Relaxed point defects in CaTe (Fm-3m)

Each is one defect in a periodic cell, named by the atoms that it adds and removes. Nearby atoms may have rearranged, and its site needn't be the most stable one. Unless it was free, the lattice is the bulk crystal's, which may come from another functional.

One Te vacancy (Ca27Te26, charge +2), relaxed in r2SCAN+rVV10:
53
Lattice="9.5219 0 -9.5219 0 9.5219 -9.5219 9.5219 9.5219 0" pbc="T T T"
Te 9.572 9.568 -15.875
Te 15.822 15.819 -15.876
Ca 19.036 15.876 -15.877
Ca 15.88 19.032 -15.875
Te 15.82 12.694 -12.751
Te 9.53 6.339 -12.711
Ca 6.359 6.357 -12.692
Ca 12.698 6.353 -12.692
Te 6.344 9.525 -12.708
Ca 9.514 9.511 -12.692
Te 12.697 9.566 -12.749
Ca 6.356 12.693 -12.695
Te 9.568 12.693 -12.748
Ca 19.035 12.693 -12.693
Te 12.696 15.819 -12.75
Ca 12.698 19.032 -12.69
Ca 12.697 12.693 -12.478
Te 9.574 3.173 -9.478
Te 6.346 6.343 -9.523
Te 12.697 6.298 -9.479
Ca 9.515 6.357 -9.538
Ca 6.358 9.513 -9.536
Te 9.527 9.525 -9.522
Ca 12.696 9.51 -9.535
Te 15.868 9.523 -9.523
Te 3.175 9.568 -9.478
Te 6.305 12.693 -9.484
Ca 9.516 12.694 -9.537
Te 12.699 12.694 -9.471
Ca 15.883 12.694 -9.539
Te 9.527 15.863 -9.522
Ca 12.696 15.877 -9.537
Te 6.292 3.17 -6.357
Ca 9.298 3.171 -6.355
Te 3.176 6.287 -6.355
Te 9.571 6.298 -6.354
Ca 6.358 6.353 -6.353
Ca 12.697 6.569 -6.353
Ca 3.175 9.293 -6.353
Ca 9.513 9.51 -6.355
Te 6.301 9.566 -6.353
Te 12.696 9.575 -6.351
Ca 6.574 12.693 -6.354
Te 9.58 12.693 -6.356
Ca 12.696 12.692 -6.354
Te 3.173 3.169 -3.237
Te 6.342 6.338 -3.188
Ca 9.513 6.353 -3.171
Ca 6.358 9.508 -3.171
Te 9.529 9.525 -3.188
Ca 3.175 3.172 -0.231
Ca 6.357 6.352 -0.016
Ca 9.515 9.51 -0.016

One Te vacancy (Ca27Te26, charge +1, atomic moments summing to 0.2 μB), relaxed in r2SCAN+rVV10:
53
Lattice="9.5219 0 -9.5219 0 9.5219 -9.5219 9.5219 9.5219 0" pbc="T T T"
Te 9.548 9.543 -15.876
Te 15.847 15.843 -15.875
Ca 15.874 19.039 -15.874
Te 9.525 6.343 -12.704
Ca 6.355 6.352 -12.696
Te 6.347 9.522 -12.705
Ca 9.518 9.515 -12.696
Te 12.697 9.543 -12.726
Te 9.546 12.692 -12.725
Te 15.845 12.693 -12.727
Te 12.698 15.843 -12.726
Ca 12.697 19.039 -12.7
Ca 12.698 12.693 -12.629
Te 9.549 3.172 -9.504
Te 6.347 6.345 -9.524
Te 12.696 6.321 -9.505
Ca 9.518 6.352 -9.533
Te 3.175 9.543 -9.504
Ca 6.353 9.516 -9.533
Te 9.523 9.521 -9.523
Ca 12.696 9.517 -9.531
Te 15.869 9.522 -9.523
Te 6.326 12.694 -9.507
Ca 9.523 12.694 -9.53
Te 12.698 12.691 -9.516
Ca 15.875 12.694 -9.532
Te 9.525 15.866 -9.524
Ca 12.697 15.869 -9.531
Te 6.337 3.172 -6.355
Ca 9.449 3.171 -6.356
Te 3.175 6.33 -6.354
Ca 6.351 6.347 -6.353
Te 9.547 6.322 -6.354
Ca 12.698 6.421 -6.354
Ca 3.175 9.441 -6.354
Te 6.324 9.543 -6.354
Ca 9.521 9.518 -6.353
Te 12.697 9.531 -6.355
Ca 6.424 12.693 -6.354
Te 9.536 12.693 -6.357
Ca 12.697 12.692 -6.355
Ca 9.521 15.869 -6.354
Te 3.175 3.171 -3.195
Ca 6.35 3.172 -3.181
Ca 3.176 6.347 -3.178
Te 6.347 6.344 -3.182
Ca 9.518 6.349 -3.174
Ca 6.354 9.513 -3.174
Te 9.525 9.522 -3.182
Ca 9.519 12.693 -3.178
Ca 3.174 3.171 -0.083
Ca 6.354 6.349 -0.011
Ca 9.518 9.514 -0.012

Te in place of one Ca atom (Ca26Te28, charge -4), relaxed in r2SCAN+rVV10:
54
Lattice="9.5219 0 -9.5219 0 9.5219 -9.5219 9.5219 9.5219 0" pbc="T T T"
Te 10.241 10.235 -18.33
Te 12.691 12.704 -15.884
Te 15.822 15.817 -15.864
Ca 19.015 15.893 -15.902
Ca 15.881 19.013 -15.895
Te 9.307 9.315 -15.316
Te 12.719 9.5 -12.762
Te 9.508 12.71 -12.757
Ca 12.657 12.651 -12.754
Te 9.548 6.341 -12.699
Ca 12.672 6.342 -12.709
Ca 6.384 6.371 -12.668
Te 6.35 9.542 -12.7
Ca 6.346 12.665 -12.703
Te 15.827 12.697 -12.747
Ca 19.018 12.666 -12.679
Te 12.708 15.82 -12.749
Ca 9.525 15.9 -12.665
Ca 12.68 19.014 -12.692
Ca 9.546 9.537 -12.463
Te 9.314 3.743 -9.735
Te 3.734 9.315 -9.744
Ca 12.791 9.479 -9.577
Te 12.689 12.688 -9.561
Ca 15.892 12.663 -9.554
Ca 9.484 12.789 -9.568
Ca 12.671 15.892 -9.558
Te 6.351 6.34 -9.503
Te 12.717 6.293 -9.549
Ca 9.555 6.588 -9.497
Ca 6.589 9.537 -9.507
Te 15.841 9.505 -9.532
Te 6.294 12.712 -9.543
Te 9.51 15.849 -9.541
Ca 6.386 15.902 -9.526
Te 9.654 9.652 -9.4
Ca 9.502 2.834 -6.694
Ca 2.832 9.517 -6.695
Te 6.312 3.161 -6.366
Te 3.158 6.32 -6.372
Ca 6.342 6.343 -6.38
Ca 12.655 6.306 -6.397
Te 12.682 9.497 -6.369
Ca 6.298 12.65 -6.395
Te 9.489 12.689 -6.361
Ca 12.664 12.672 -6.387
Te 9.503 6.291 -6.334
Te 6.288 9.5 -6.331
Ca 9.472 9.478 -6.264
Te 3.16 3.159 -3.217
Te 6.331 6.326 -3.2
Te 9.521 9.507 -3.208
Ca 6.395 9.517 -3.134
Ca 2.837 2.838 -0.027

Te in place of one Ca atom (Ca26Te28, charge -1, atomic moments summing to 0.6 μB), loosely relaxed in r2SCAN+rVV10:
54
Lattice="9.5219 0 -9.5219 0 9.5219 -9.5219 9.5219 9.5219 0" pbc="T T T"
Ca 15.876 15.879 -19.006
Te 18.057 18.027 -18.788
Te 12.708 12.714 -15.874
Ca 15.876 12.715 -15.866
Te 15.869 15.888 -15.861
Te 9.541 9.561 -15.782
Te 9.557 6.337 -12.734
Ca 6.395 6.389 -12.712
Ca 9.517 9.51 -12.678
Te 12.7 9.524 -12.727
Te 6.341 9.553 -12.722
Ca 15.93 9.582 -12.688
Te 9.531 12.69 -12.723
Ca 12.705 12.7 -12.698
Te 15.881 12.753 -12.712
Ca 9.587 15.915 -12.701
Te 12.761 15.874 -12.722
Te 15.528 9.886 -9.551
Te 9.901 15.515 -9.578
Te 9.519 3.164 -9.533
Ca 6.413 3.358 -9.529
Ca 9.581 6.269 -9.537
Te 12.731 6.342 -9.528
Ca 3.369 6.413 -9.538
Te 6.444 6.44 -9.517
Te 9.445 9.442 -9.518
Te 3.166 9.518 -9.536
Ca 12.528 9.501 -9.531
Ca 6.271 9.584 -9.531
Ca 9.499 12.521 -9.527
Te 6.344 12.735 -9.523
Te 12.707 12.704 -9.536
Ca 6.36 0.03 -6.388
Ca 9.532 3.179 -6.409
Ca 12.705 6.359 -6.351
Ca 3.168 9.538 -6.417
Te 9.524 12.71 -6.35
Ca 12.698 12.703 -6.367
Ca 9.533 15.903 -6.414
Te 6.354 3.228 -6.341
Te 9.547 6.348 -6.348
Te 3.215 6.359 -6.35
Ca 6.384 6.393 -6.312
Ca 9.519 9.526 -6.326
Te 12.694 9.528 -6.349
Te 6.343 9.554 -6.341
Te 3.199 3.193 -3.19
Ca 6.366 3.201 -3.179
Ca 3.201 6.36 -3.185
Te 9.536 9.523 -3.235
Ca 3.138 0.009 -3.146
Ca 0.016 3.129 -3.141
Te 6.397 6.394 -3.122
Ca 3.116 3.116 -0.009

Ca in place of one Te atom (Ca28Te26, charge +2), loosely relaxed in r2SCAN+rVV10:
54
Lattice="9.5219 0 -9.5219 0 9.5219 -9.5219 9.5219 9.5219 0" pbc="T T T"
Ca 9.529 9.522 -19.033
Ca 15.914 15.911 -19.031
Ca 11.933 11.935 -16.612
Te 15.887 15.885 -15.851
Ca 9.511 6.349 -15.846
Ca 6.351 9.509 -15.845
Te 9.692 9.688 -15.828
Ca 15.84 12.725 -15.839
Ca 12.724 15.842 -15.837
Ca 9.508 3.193 -12.689
Ca 6.367 6.368 -12.674
Te 9.543 6.363 -12.673
Ca 12.704 6.353 -12.686
Ca 3.194 9.51 -12.686
Te 6.365 9.539 -12.674
Te 12.727 9.542 -12.681
Ca 6.349 12.702 -12.689
Te 9.538 12.725 -12.677
Ca 12.726 12.727 -12.717
Te 15.886 12.711 -12.676
Te 12.712 15.885 -12.674
Ca 9.543 9.543 -12.632
Ca 15.913 9.532 -12.649
Ca 9.533 15.91 -12.648
Te 12.697 12.697 -9.596
Ca 6.351 3.193 -9.533
Ca 3.193 6.351 -9.528
Te 6.366 6.363 -9.497
Ca 9.545 6.407 -9.495
Te 12.727 6.364 -9.502
Ca 6.408 9.543 -9.497
Ca 12.724 9.532 -9.509
Te 9.557 9.554 -9.483
Te 15.91 9.563 -9.479
Te 6.366 12.725 -9.505
Ca 9.533 12.72 -9.507
Te 9.561 15.904 -9.478
Te 9.705 3.205 -9.332
Te 3.212 9.691 -9.341
Ca 12.545 12.546 -6.487
Te 6.113 3.154 -6.364
Te 3.157 6.112 -6.359
Ca 6.351 6.352 -6.337
Te 9.538 6.362 -6.313
Te 12.698 9.441 -6.339
Te 6.361 9.539 -6.312
Ca 9.531 9.532 -6.317
Te 9.441 12.697 -6.342
Ca 9.007 3.346 -6.174
Ca 3.348 9.001 -6.173
Te 3.154 3.155 -3.396
Te 6.351 6.352 -3.169
Te 9.561 9.562 -3.131
Ca 3.346 3.346 -0.499

Ca in place of one Te atom (Ca28Te26, charge +4), relaxed in r2SCAN+rVV10:
54
Lattice="9.5219 0 -9.5219 0 9.5219 -9.5219 9.5219 9.5219 0" pbc="T T T"
Ca 15.926 15.924 -19.032
Ca 11.684 11.66 -16.888
Ca 9.523 6.338 -15.84
Ca 6.341 9.52 -15.844
Te 9.699 9.694 -15.822
Te 15.86 15.857 -15.843
Ca 9.517 3.207 -12.707
Ca 6.388 6.391 -12.658
Te 9.56 6.373 -12.672
Ca 12.713 6.368 -12.675
Ca 3.205 9.522 -12.706
Te 6.371 9.558 -12.68
Te 12.73 9.602 -12.71
Ca 6.363 12.712 -12.686
Te 9.592 12.731 -12.709
Te 15.853 12.726 -12.716
Te 12.725 15.862 -12.704
Ca 9.541 9.543 -12.609
Ca 15.925 9.538 -12.644
Ca 9.536 15.924 -12.642
Ca 12.734 12.742 -12.469
Ca 6.341 3.204 -9.532
Ca 3.206 6.337 -9.522
Te 6.375 6.37 -9.487
Ca 9.544 6.436 -9.502
Ca 6.439 9.541 -9.508
Ca 12.73 9.532 -9.512
Te 9.572 9.568 -9.476
Te 15.901 9.571 -9.476
Te 6.341 12.73 -9.455
Ca 9.536 12.725 -9.513
Te 12.704 12.7 -9.5
Te 9.573 15.895 -9.473
Te 12.733 6.334 -9.445
Te 3.225 9.693 -9.35
Te 9.712 3.219 -9.338
Ca 12.593 12.587 -6.456
Te 6.113 3.166 -6.367
Te 3.168 6.102 -6.355
Te 9.599 6.338 -6.313
Ca 6.369 6.367 -6.333
Ca 12.739 6.578 -6.304
Ca 9.535 9.533 -6.319
Te 12.703 9.546 -6.344
Te 6.336 9.601 -6.317
Ca 6.577 12.738 -6.313
Te 9.546 12.7 -6.345
Ca 8.95 3.373 -6.158
Ca 3.379 8.934 -6.146
Te 3.161 3.167 -3.415
Te 6.356 6.36 -3.168
Te 9.571 9.573 -3.148
Ca 3.372 3.372 -0.578
Ca 9.48 9.475 -0.046

Ca in place of one Te atom (Ca28Te26, charge +3, atomic moments summing to 0.2 μB), relaxed in r2SCAN+rVV10:
54
Lattice="9.5219 0 -9.5219 0 9.5219 -9.5219 9.5219 9.5219 0" pbc="T T T"
Ca 15.928 15.924 -19.031
Ca 11.783 11.764 -16.789
Ca 9.52 6.345 -15.841
Ca 6.348 9.519 -15.843
Te 9.708 9.703 -15.819
Ca 15.934 12.737 -15.837
Ca 12.736 15.929 -15.833
Te 15.884 15.882 -15.848
Ca 9.516 3.205 -12.7
Ca 6.383 6.384 -12.666
Te 9.557 6.372 -12.671
Ca 12.713 6.361 -12.683
Ca 3.205 9.519 -12.698
Te 6.371 9.552 -12.676
Te 12.738 9.568 -12.687
Te 9.562 12.735 -12.683
Te 15.878 12.725 -12.691
Te 12.723 15.882 -12.686
Ca 9.548 9.548 -12.616
Ca 15.928 9.54 -12.642
Ca 12.733 12.736 -12.636
Ca 9.539 15.925 -12.64
Te 12.705 12.703 -9.572
Ca 6.347 3.204 -9.531
Ca 3.206 6.344 -9.527
Te 6.376 6.372 -9.491
Ca 9.551 6.43 -9.497
Te 12.739 6.364 -9.48
Ca 6.431 9.548 -9.5
Ca 12.734 9.539 -9.507
Te 9.569 9.567 -9.477
Te 15.914 9.57 -9.476
Te 6.365 12.734 -9.486
Ca 9.542 12.731 -9.506
Te 9.574 15.91 -9.472
Te 9.715 3.224 -9.331
Te 3.228 9.701 -9.341
Ca 12.566 12.559 -6.482
Te 6.118 3.163 -6.366
Te 3.164 6.107 -6.361
Ca 6.363 6.36 -6.334
Te 9.567 6.364 -6.308
Ca 9.54 9.54 -6.312
Te 12.706 9.472 -6.341
Te 6.36 9.569 -6.31
Te 9.475 12.704 -6.343
Ca 8.986 3.379 -6.15
Ca 3.381 8.969 -6.144
Te 3.159 3.164 -3.409
Ca 6.357 3.188 -3.168
Te 6.359 6.361 -3.166
Te 9.572 9.573 -3.132
Ca 3.376 3.38 -0.541
Ca 9.509 9.505 -0.015

Ca in place of one Te atom (Ca28Te26, charge +1, atomic moments summing to 0.3 μB), relaxed in r2SCAN+rVV10:
54
Lattice="9.5219 0 -9.5219 0 9.5219 -9.5219 9.5219 9.5219 0" pbc="T T T"
Ca 9.538 9.529 -19.028
Ca 15.91 15.908 -19.023
Ca 11.984 11.965 -16.549
Te 15.891 15.888 -15.854
Ca 9.504 6.351 -15.848
Ca 6.358 9.508 -15.843
Te 9.687 9.68 -15.829
Ca 15.789 12.716 -15.842
Ca 12.718 15.808 -15.832
Ca 9.505 3.191 -12.683
Ca 6.36 6.362 -12.686
Te 9.542 6.363 -12.67
Ca 3.194 9.507 -12.68
Te 6.365 9.536 -12.669
Te 12.729 9.54 -12.683
Ca 15.915 9.531 -12.656
Ca 6.355 12.7 -12.695
Te 9.543 12.724 -12.683
Ca 12.733 12.736 -12.742
Te 15.887 12.708 -12.675
Ca 9.534 15.911 -12.654
Te 12.71 15.892 -12.661
Ca 9.543 9.544 -12.641
Te 12.695 12.699 -9.606
Ca 6.363 3.193 -9.531
Ca 3.191 6.365 -9.526
Te 6.365 6.363 -9.502
Ca 9.543 6.398 -9.483
Te 12.723 6.366 -9.511
Ca 6.393 9.546 -9.484
Ca 12.722 9.531 -9.51
Te 9.55 9.552 -9.488
Te 15.908 9.56 -9.481
Te 6.363 12.729 -9.512
Ca 9.528 12.721 -9.509
Te 9.554 15.905 -9.483
Te 3.2 9.677 -9.363
Te 9.698 3.203 -9.341
Ca 12.553 12.549 -6.482
Te 6.134 3.157 -6.365
Te 3.158 6.125 -6.357
Ca 6.355 6.353 -6.337
Te 9.53 6.374 -6.31
Te 12.698 9.429 -6.339
Te 6.373 9.529 -6.312
Ca 9.524 9.531 -6.318
Te 9.428 12.698 -6.342
Ca 9.045 3.347 -6.198
Ca 3.349 9.027 -6.197
Te 3.156 3.153 -3.377
Ca 3.184 6.353 -3.167
Te 6.351 6.351 -3.162
Te 9.563 9.563 -3.132
Ca 3.334 3.336 -0.467

Te in place of one Ca atom (Ca63Te65, charge +2), relaxed in r2SCAN+rVV10:
128
Lattice="-12.6959 0 12.6959 0 12.6959 12.6959 -12.6959 12.6959 0" pbc="T T T"
Te -0.001 0 -0.001
Ca -3.211 3.21 0
Ca -6.348 6.348 -0.001
Te -12.704 12.696 3.027
Ca -3.217 0 3.214
Ca -6.356 3.18 3.178
Te -3.168 3.166 3.166
Ca -0.002 3.209 3.208
Ca -9.517 6.342 3.178
Te -6.349 6.348 3.169
Ca -3.181 6.354 3.18
Te -9.531 9.529 3.163
Ca -6.344 9.516 3.179
Ca -9.492 12.694 3.204
Ca -6.348 -0.001 6.347
Ca -9.517 3.18 6.34
Te -6.348 3.171 6.346
Te -9.526 6.348 6.346
Ca -6.348 6.349 6.347
Te -3.17 6.348 6.348
Ca -0.001 6.348 6.346
Te -12.695 9.541 6.342
Te -6.348 9.528 6.347
Ca -3.18 9.516 6.342
Te -15.848 12.696 6.345
Te -9.541 12.696 6.339
Ca -6.348 12.696 6.347
Te -12.695 15.85 6.342
Ca -3.18 3.18 6.354
Ca -9.516 9.516 6.351
Ca -12.693 12.695 6.422
Ca -9.479 -0.001 9.477
Ca -12.695 3.21 9.483
Te -9.529 3.165 9.528
Ca -6.341 3.18 9.515
Te -12.695 6.343 9.54
Te -6.347 6.348 9.525
Ca -3.179 6.343 9.516
Ca -9.515 6.354 9.514
Te -15.864 9.526 9.527
Ca -12.694 9.525 9.524
Te -9.524 9.527 9.523
Ca -6.352 9.516 9.515
Te -3.166 9.531 9.529
Te -19.044 12.696 9.543
Ca -15.864 12.696 9.526
Te -12.695 12.696 9.535
Ca -9.524 12.696 9.523
Te -6.34 12.696 9.54
Ca -3.205 12.696 9.49
Te -15.864 15.866 9.527
Ca -12.694 15.866 9.524
Te -9.525 15.865 9.523
Te -12.696 19.048 9.539
Te -12.696 3.029 12.695
Ca -9.486 3.21 12.693
Te -15.85 6.343 12.696
Te -9.543 6.343 12.694
Ca -6.349 6.348 12.694
Ca -12.697 6.422 12.694
Ca -22.181 9.486 12.693
Te -19.048 9.541 12.696
Ca -15.866 9.525 12.697
Te -12.696 9.536 12.695
Ca -9.526 9.525 12.693
Te -6.344 9.541 12.694
Ca -3.211 9.486 12.695
Te -22.363 12.696 12.687
Ca -18.97 12.695 12.698
Te -15.855 12.696 12.696
Ca -12.696 12.695 12.694
Te -9.537 12.696 12.694
Ca -6.423 12.696 12.692
Te -3.03 12.695 12.702
Te -19.049 15.85 12.696
Te -6.344 15.85 12.694
Ca -15.867 15.866 12.696
Te -12.696 15.855 12.695
Ca -9.526 15.866 12.693
Te -15.85 19.048 12.695
Ca -12.696 18.969 12.693
Te -9.543 19.048 12.694
Te -12.697 22.363 12.693
Te -12.697 6.342 15.847
Te -6.347 12.696 15.847
Te -12.697 19.047 15.846
Te -15.868 9.527 15.867
Ca -12.698 9.524 15.865
Te -9.528 9.525 15.863
Te -19.052 12.696 15.85
Ca -15.868 12.696 15.867
Te -12.697 12.696 15.854
Ca -9.528 12.696 15.863
Te -22.227 15.859 15.858
Ca -19.04 15.875 15.875
Te -15.868 15.865 15.866
Ca -12.698 15.866 15.865
Te -9.528 15.866 15.864
Ca -22.213 19.048 15.873
Te -19.045 19.043 15.864
Ca -15.877 19.037 15.875
Ca -19.051 22.212 15.874
Te -15.863 22.225 15.861
Ca -12.697 22.181 15.905
Te -12.697 9.541 19.046
Te -15.851 12.696 19.05
Ca -12.699 12.695 18.969
Te -9.544 12.696 19.043
Te -12.697 15.85 19.046
Ca -22.212 15.875 19.046
Te -19.044 15.864 19.043
Ca -15.877 15.875 19.038
Te -22.223 19.043 19.042
Ca -19.044 19.042 19.043
Te -15.866 19.043 19.044
Ca -12.696 19.043 19.042
Ca -22.212 22.211 19.036
Te -19.044 22.22 19.043
Ca -15.875 22.212 19.05
Ca -12.695 9.485 22.179
Ca -19.049 15.875 22.21
Te -15.861 15.862 22.225
Ca -22.211 19.037 22.21
Te -19.043 19.043 22.221
Ca -15.874 19.05 22.212
Te -22.225 22.226 22.223
Ca -19.037 22.212 22.212
Te -12.688 12.695 22.361

One Ca vacancy (Ca63Te64, charge -2), relaxed in r2SCAN+rVV10:
127
Lattice="-12.6959 0 12.6959 0 12.6959 12.6959 -12.6959 12.6959 0" pbc="T T T"
Ca -3.114 3.114 0
Ca -6.348 6.348 0
Ca -9.581 9.581 -0.001
Ca -3.117 -0.001 3.116
Ca 0 3.114 3.115
Ca -12.697 9.58 3.115
Ca -9.583 12.696 3.113
Te -3.185 3.184 3.184
Te -6.348 6.348 3.176
Te -9.512 9.512 3.184
Te -12.697 12.695 3.214
Ca -6.348 0 6.347
Te -6.348 3.176 6.348
Ca -12.696 6.348 6.348
Te -9.52 6.348 6.348
Ca -6.348 6.348 6.348
Te -3.176 6.348 6.348
Ca 0 6.347 6.348
Ca -15.864 9.527 6.343
Te -12.696 9.51 6.347
Ca -9.528 9.528 6.343
Te -6.348 9.519 6.348
Te -15.882 12.695 6.347
Ca -12.696 12.695 6.318
Te -9.51 12.695 6.346
Ca -6.348 12.695 6.347
Ca -15.864 15.864 6.343
Te -12.696 15.881 6.346
Ca -9.528 15.863 6.343
Te -9.511 3.184 9.511
Ca -15.864 6.343 9.528
Te -12.696 6.346 9.51
Ca -9.528 6.343 9.527
Te -6.348 6.348 9.519
Ca -19.049 9.527 9.528
Te -15.87 9.521 9.522
Ca -12.696 9.517 9.517
Te -9.521 9.522 9.521
Ca -6.343 9.528 9.528
Te -3.184 9.512 9.512
Te -19.045 12.696 9.51
Ca -15.875 12.696 9.517
Te -12.696 12.696 9.521
Ca -9.517 12.696 9.516
Te -6.346 12.696 9.51
Ca -19.048 15.864 9.527
Te -15.87 15.87 9.522
Ca -12.695 15.875 9.517
Te -9.521 15.87 9.521
Ca -6.343 15.863 9.528
Ca -15.864 19.049 9.528
Te -12.695 19.045 9.51
Ca -9.527 19.049 9.527
Ca -9.579 0 9.579
Ca -12.695 3.115 9.581
Ca 0 9.581 9.581
Ca -3.113 12.696 9.582
Ca -9.58 3.115 12.695
Te -12.695 3.214 12.696
Te -15.881 6.346 12.696
Ca -12.696 6.318 12.696
Te -9.51 6.346 12.696
Ca -6.348 6.347 12.696
Te -19.045 9.51 12.696
Ca -15.875 9.517 12.696
Te -12.696 9.521 12.696
Ca -9.517 9.517 12.696
Te -6.347 9.51 12.696
Ca -3.115 9.58 12.696
Te -22.177 12.696 12.694
Ca -19.074 12.695 12.695
Te -15.87 12.696 12.696
Ca -12.696 12.696 12.696
Te -9.521 12.695 12.695
Ca -6.318 12.695 12.695
Te -3.215 12.695 12.696
Te -19.045 15.881 12.695
Ca -15.875 15.874 12.696
Te -12.696 15.87 12.696
Ca -9.517 15.874 12.695
Te -6.346 15.881 12.696
Te -15.881 19.044 12.696
Te -9.51 19.045 12.696
Ca -12.696 19.073 12.696
Te -12.696 22.176 12.696
Ca -15.864 6.343 15.864
Te -12.696 6.346 15.882
Ca -9.528 6.343 15.863
Ca -19.049 9.527 15.864
Te -15.87 9.521 15.87
Ca -12.696 9.516 15.875
Te -9.522 9.521 15.87
Ca -6.344 9.527 15.864
Te -19.046 12.695 15.881
Ca -15.876 12.696 15.875
Te -12.696 12.696 15.87
Ca -9.517 12.696 15.874
Te -6.347 12.695 15.881
Te -22.208 15.88 15.879
Ca -19.049 15.863 15.864
Te -15.87 15.87 15.87
Ca -12.696 15.875 15.875
Te -9.522 15.87 15.87
Ca -6.344 15.864 15.863
Te -19.044 19.043 15.872
Ca -15.865 19.048 15.864
Te -12.697 19.045 15.881
Ca -9.528 19.048 15.864
Te -15.881 22.207 15.88
Ca -15.864 9.528 19.049
Te -12.696 9.51 19.045
Ca -9.528 9.527 19.048
Te -15.882 12.695 19.045
Te -9.51 12.696 19.045
Te -19.044 15.871 19.043
Ca -15.864 15.863 19.049
Te -12.696 15.882 19.045
Ca -9.528 15.864 19.048
Te -22.216 19.043 19.043
Ca -19.044 19.043 19.044
Te -15.872 19.043 19.044
Te -19.044 22.215 19.044
Ca -12.696 12.696 19.074
Te -12.694 12.696 22.177
Te -15.879 15.88 22.207
Te -19.043 19.043 22.215
Te -22.208 22.207 22.207
